Relaxed surfaces of YAl2Ge2 (P-3m1)

Miller indices refer to the conventional cell with roughly a = 4.2 Å, c = 6.7 Å. A slab's termination, or an adsorbate's site, needn't be the most stable one. Unless it was free, the lattice is the bulk crystal's, which may come from another functional.

A (01-12) slab (8 Al, 8 Ge and 4 Y atoms), relaxed in r2SCAN:
20
Lattice="4.2391 0 0 0 9.9092 0 0 0 23.6181" pbc="T T F"
Ge 2.12 2.323 7.622
Al 0 3.784 7.817
Y 0 0.379 8.143
Al 0 6.459 8.072
Ge 2.12 7.961 8.31
Ge 0 4.86 10.232
Al 2.12 6.287 10.332
Y 2.12 2.823 10.506
Al 2.12 9.205 10.601
Ge 0 0.662 11.033
Ge 2.12 7.499 12.585
Al 0 8.865 13.017
Y 0 5.338 13.112
Al 0 1.874 13.287
Ge 2.12 3.301 13.386
Ge 0 0.2 15.308
Al 2.12 1.702 15.546
Y 2.12 7.782 15.475
Al 2.12 4.376 15.802
Ge 0 5.838 15.996

A (01-12) slab with H added as an adsorbate (16 Al, 16 Ge, 1 H and 8 Y atoms), relaxed in r2SCAN with the first 20 atoms held:
41
Lattice="8.4783 0 0 0 9.9092 0 0 0 23.6181" pbc="T T F"
Ge 2.12 2.323 6.372
Ge 6.359 2.323 6.372
Al 0 3.784 6.567
Al 4.239 3.784 6.567
Al 0 6.459 6.822
Al 4.239 6.459 6.822
Y 0 0.379 6.893
Y 4.239 0.379 6.893
Ge 2.12 7.961 7.06
Ge 6.359 7.961 7.06
Ge 0 4.86 8.982
Ge 4.239 4.86 8.982
Al 2.12 6.287 9.082
Al 6.359 6.287 9.082
Y 2.12 2.823 9.256
Y 6.359 2.823 9.256
Al 2.12 9.205 9.351
Al 6.359 9.205 9.351
Ge 0 0.662 9.783
Ge 4.239 0.662 9.783
Ge 2.12 7.494 11.342
Ge 6.359 7.506 11.346
Al 0.011 8.866 11.745
Al 4.229 8.866 11.745
Y 4.259 5.339 11.854
Y 8.458 5.339 11.854
Al 4.278 1.875 12.018
Al 8.439 1.875 12.018
Ge 6.359 3.305 12.139
Ge 2.12 3.233 12.17
Ge 4.272 0.188 14.052
Ge 8.445 0.188 14.052
Al 2.12 1.55 14.095
Y 2.12 7.812 14.215
Y 6.359 7.768 14.217
Al 6.359 1.732 14.306
Al 2.12 4.489 14.425
Al 6.359 4.385 14.547
Ge 0.003 5.847 14.763
Ge 4.236 5.847 14.763
H 2.12 2.887 15.269

A (01-12) slab with H added as an adsorbate (16 Al, 16 Ge, 1 H and 8 Y atoms), relaxed in r2SCAN with the first 20 atoms held:
41
Lattice="8.4783 0 0 0 9.9092 0 0 0 23.6181" pbc="T T F"
Ge 2.12 2.323 6.372
Ge 6.359 2.323 6.372
Al 0 3.784 6.567
Al 4.239 3.784 6.567
Al 0 6.459 6.822
Al 4.239 6.459 6.822
Y 0 0.379 6.893
Y 4.239 0.379 6.893
Ge 2.12 7.961 7.06
Ge 6.359 7.961 7.06
Ge 0 4.86 8.982
Ge 4.239 4.86 8.982
Al 2.12 6.287 9.082
Al 6.359 6.287 9.082
Y 2.12 2.823 9.256
Y 6.359 2.823 9.256
Al 2.12 9.205 9.351
Al 6.359 9.205 9.351
Ge 0 0.662 9.783
Ge 4.239 0.662 9.783
Ge 2.109 7.482 11.336
Ge 6.369 7.482 11.337
Al 4.239 8.85 11.722
Al 0 8.87 11.737
Y 0 5.326 11.862
Y 4.239 5.323 11.852
Al 0 1.87 12.045
Al 4.239 1.879 12.027
Ge 2.114 3.282 12.147
Ge 6.365 3.282 12.148
Ge 4.239 0.173 14.033
Ge 0 0.153 14.063
Y 2.197 7.829 14.156
Y 6.28 7.83 14.155
Al 2.117 1.648 14.275
Al 6.361 1.648 14.275
Al 2.21 4.292 14.555
Al 6.268 4.292 14.556
Ge 0 5.659 14.731
Ge 4.239 5.843 14.762
H 0.004 6.19 16.195

A (01-12) slab with N added as an adsorbate (16 Al, 16 Ge, 1 N and 8 Y atoms), relaxed in r2SCAN with the first 20 atoms held:
41
Lattice="8.4783 0 0 0 9.9092 0 0 0 23.6181" pbc="T T F"
Ge 2.12 2.323 6.372
Ge 6.359 2.323 6.372
Al 0 3.784 6.567
Al 4.239 3.784 6.567
Al 0 6.459 6.822
Al 4.239 6.459 6.822
Y 0 0.379 6.893
Y 4.239 0.379 6.893
Ge 2.12 7.961 7.06
Ge 6.359 7.961 7.06
Ge 0 4.86 8.982
Ge 4.239 4.86 8.982
Al 2.12 6.287 9.082
Al 6.359 6.287 9.082
Y 2.12 2.823 9.256
Y 6.359 2.823 9.256
Al 2.12 9.205 9.351
Al 6.359 9.205 9.351
Ge 0 0.662 9.783
Ge 4.239 0.662 9.783
Ge 2.136 7.495 11.305
Ge 6.343 7.495 11.305
Al 4.239 8.848 11.732
Al 0 8.855 11.726
Y 4.239 5.35 11.859
Al 0 1.909 12.02
Al 4.239 1.851 12.029
Ge 2.137 3.304 12.137
Ge 6.341 3.304 12.137
Y 0 5.399 12.077
N 0 6.804 13.8
Ge 4.239 0.124 13.995
Ge 0 0.221 14
Al 2.163 1.593 14.232
Al 6.315 1.593 14.232
Y 1.932 7.676 14.232
Y 6.547 7.676 14.232
Al 2.233 4.199 14.6
Al 6.245 4.199 14.6
Ge 4.239 5.754 14.781
Ge 0 5.371 15.231

A (01-12) slab with N added as an adsorbate (16 Al, 16 Ge, 1 N and 8 Y atoms), relaxed in r2SCAN with the first 20 atoms held:
41
Lattice="8.4783 0 0 0 9.9092 0 0 0 23.6181" pbc="T T F"
Ge 2.12 2.323 6.372
Ge 6.359 2.323 6.372
Al 0 3.784 6.567
Al 4.239 3.784 6.567
Al 0 6.459 6.822
Al 4.239 6.459 6.822
Y 0 0.379 6.893
Y 4.239 0.379 6.893
Ge 2.12 7.961 7.06
Ge 6.359 7.961 7.06
Ge 0 4.86 8.982
Ge 4.239 4.86 8.982
Al 2.12 6.287 9.082
Al 6.359 6.287 9.082
Y 2.12 2.823 9.256
Y 6.359 2.823 9.256
Al 2.12 9.205 9.351
Al 6.359 9.205 9.351
Ge 0 0.662 9.783
Ge 4.239 0.662 9.783
Ge 2.097 7.498 11.32
Ge 6.351 7.505 11.347
Al 4.189 8.859 11.73
Al 8.459 8.88 11.74
Y 4.276 5.369 11.845
Al 0.045 1.884 12.022
Al 4.255 1.875 11.996
Ge 2.186 3.28 12.072
Y 0.016 5.366 12.082
Ge 6.384 3.284 12.16
Ge 4.127 0.222 14.014
Ge 8.469 0.188 14.035
N 1.05 5.629 14.12
Al 6.304 1.603 14.211
Y 6.162 8.055 14.2
Al 2.067 1.731 14.293
Y 1.991 7.605 14.252
Al 2.351 4.356 14.428
Al 6.189 4.265 14.592
Ge 4.282 5.863 14.785
Ge 7.927 5.958 15.054

A (01-12) slab (16 Al, 16 Ge and 8 Y atoms), relaxed in r2SCAN with the first 20 atoms held:
40
Lattice="8.4783 0 0 0 9.9092 0 0 0 23.6181" pbc="T T F"
Ge 2.12 2.323 6.372
Ge 6.359 2.323 6.372
Al 0 3.784 6.567
Al 4.239 3.784 6.567
Al 0 6.459 6.822
Al 4.239 6.459 6.822
Y 0 0.379 6.893
Y 4.239 0.379 6.893
Ge 2.12 7.961 7.06
Ge 6.359 7.961 7.06
Ge 0 4.86 8.982
Ge 4.239 4.86 8.982
Al 2.12 6.287 9.082
Al 6.359 6.287 9.082
Y 2.12 2.823 9.256
Y 6.359 2.823 9.256
Al 2.12 9.205 9.351
Al 6.359 9.205 9.351
Ge 0 0.662 9.783
Ge 4.239 0.662 9.783
Ge 2.12 7.498 11.334
Ge 6.358 7.498 11.334
Al 0 8.862 11.757
Al 4.239 8.862 11.758
Y 0 5.342 11.854
Y 4.239 5.34 11.857
Al 0 1.879 12.034
Al 4.239 1.878 12.032
Ge 2.12 3.302 12.131
Ge 6.359 3.302 12.131
Ge 4.239 0.196 14.05
Ge 0 0.196 14.051
Y 2.116 7.782 14.221
Y 6.362 7.782 14.221
Al 2.12 1.692 14.278
Al 6.358 1.692 14.278
Al 2.121 4.375 14.535
Al 6.357 4.375 14.535
Ge 0 5.829 14.744
Ge 4.239 5.831 14.743
